Relaxed structures: Ir(001) on Al2O3(11−20) (corundum structure)

The metal film is strained to fit the substrate, and the learned potential PET-MAD placed it. DFT then relaxed the substrate's upper half and the film's two nearest planes, with the rest of the film rigid.

The substrate's slab alone (32 Al and 48 O atoms), relaxed in r2SCAN+rVV10:
80
Lattice="-6.4652 5.094 0 -7.5065 -5.094 0 0 0 27.4245" pbc="T T F"
O -8.734 -0.003 5.5
O -1.748 -0.003 5.5
O -6.476 -1.809 5.753
O -10.989 1.808 5.753
O -4.003 1.808 5.753
O -5.955 3.285 5.753
Al -8.089 -1.332 6.388
Al -9.378 1.327 6.387
Al -2.392 1.327 6.387
Al -7.568 3.762 6.388
Al -6.262 -3.488 6.475
Al -11.724 -1.608 6.476
Al -4.738 -1.608 6.476
Al -5.741 1.606 6.475
O -8.024 -3.317 7.043
O -9.964 -1.778 7.046
O -2.978 -1.778 7.046
O -7.503 1.777 7.043
O -12.226 0 7.277
O -5.24 0 7.277
O -5.5 -2.547 7.971
O -4.98 2.546 7.971
O -7.736 -0.761 8.097
O -9.729 0.761 8.097
O -2.744 0.761 8.097
O -7.215 4.333 8.097
Al -8.445 -4.03 8.76
Al -9.541 -1.064 8.76
Al -2.555 -1.064 8.76
Al -6.073 -1.021 8.82
Al -11.392 1.021 8.821
Al -4.406 1.021 8.821
Al -7.925 1.064 8.76
Al -5.553 4.073 8.82
O -6.75 -4.314 9.521
O -11.235 -0.78 9.521
O -4.249 -0.781 9.521
O -6.23 0.78 9.521
O -8.993 -2.547 9.713
O -8.472 2.547 9.713
O -8.732 0 10.282
O -1.747 0 10.282
O -6.49 -1.76 10.479
O -10.975 1.76 10.479
O -3.99 1.76 10.479
O -5.969 3.334 10.479
Al -6.334 -3.57 11.158
Al -11.652 -1.524 11.157
Al -8.186 -1.483 11.224
Al -4.666 -1.524 11.157
Al -9.279 1.482 11.224
Al -5.813 1.524 11.158
Al -2.293 1.482 11.224
Al -7.666 3.611 11.224
O -7.997 -3.309 11.88
O -9.988 -1.786 11.88
O -3.003 -1.786 11.88
O -7.476 1.785 11.88
O -12.226 0 12.009
O -5.24 0 12.009
O -5.5 -2.548 12.713
O -4.979 2.546 12.713
O -7.764 -0.77 12.94
O -9.702 0.769 12.938
O -2.716 0.769 12.938
O -7.243 4.324 12.94
Al -6.001 -0.942 13.507
Al -11.463 0.94 13.507
Al -4.478 0.94 13.507
Al -5.481 4.152 13.507
Al -8.348 -3.88 13.594
Al -9.637 -1.217 13.595
Al -2.651 -1.217 13.595
Al -7.828 1.214 13.594
O -6.737 -4.359 14.23
O -11.248 -0.736 14.23
O -4.262 -0.736 14.23
O -6.217 0.734 14.23
O -8.993 -2.549 14.48
O -8.472 2.545 14.48

The strained film alone (36 Ir atoms), relaxed in r2SCAN+rVV10:
36
Lattice="-6.4652 5.094 0 -7.5065 -5.094 0 0 0 27.4245" pbc="T T F"
Ir -7.742 -2.376 16.744
Ir -3.804 -1.81 16.744
Ir -9.898 -0.678 16.744
Ir -5.959 -0.112 16.744
Ir -2.02 0.454 16.744
Ir -12.053 1.02 16.744
Ir -8.114 1.586 16.744
Ir -4.175 2.152 16.744
Ir -6.33 3.85 16.744
Ir -7.556 -4.357 18.48
Ir -9.711 -2.659 18.48
Ir -5.773 -2.093 18.48
Ir -11.867 -0.961 18.48
Ir -7.928 -0.395 18.48
Ir -3.989 0.171 18.48
Ir -10.083 1.303 18.48
Ir -6.144 1.869 18.48
Ir -8.299 3.567 18.48
Ir -7.741 -2.375 20.354
Ir -3.802 -1.809 20.354
Ir -9.896 -0.677 20.354
Ir -5.958 -0.111 20.354
Ir -2.019 0.455 20.354
Ir -12.052 1.021 20.354
Ir -8.113 1.587 20.354
Ir -4.174 2.153 20.354
Ir -6.329 3.851 20.354
Ir -7.556 -4.356 22.271
Ir -9.711 -2.658 22.271
Ir -5.772 -2.092 22.271
Ir -11.866 -0.96 22.271
Ir -7.927 -0.394 22.271
Ir -3.988 0.172 22.271
Ir -10.082 1.304 22.271
Ir -6.143 1.87 22.271
Ir -8.298 3.568 22.271
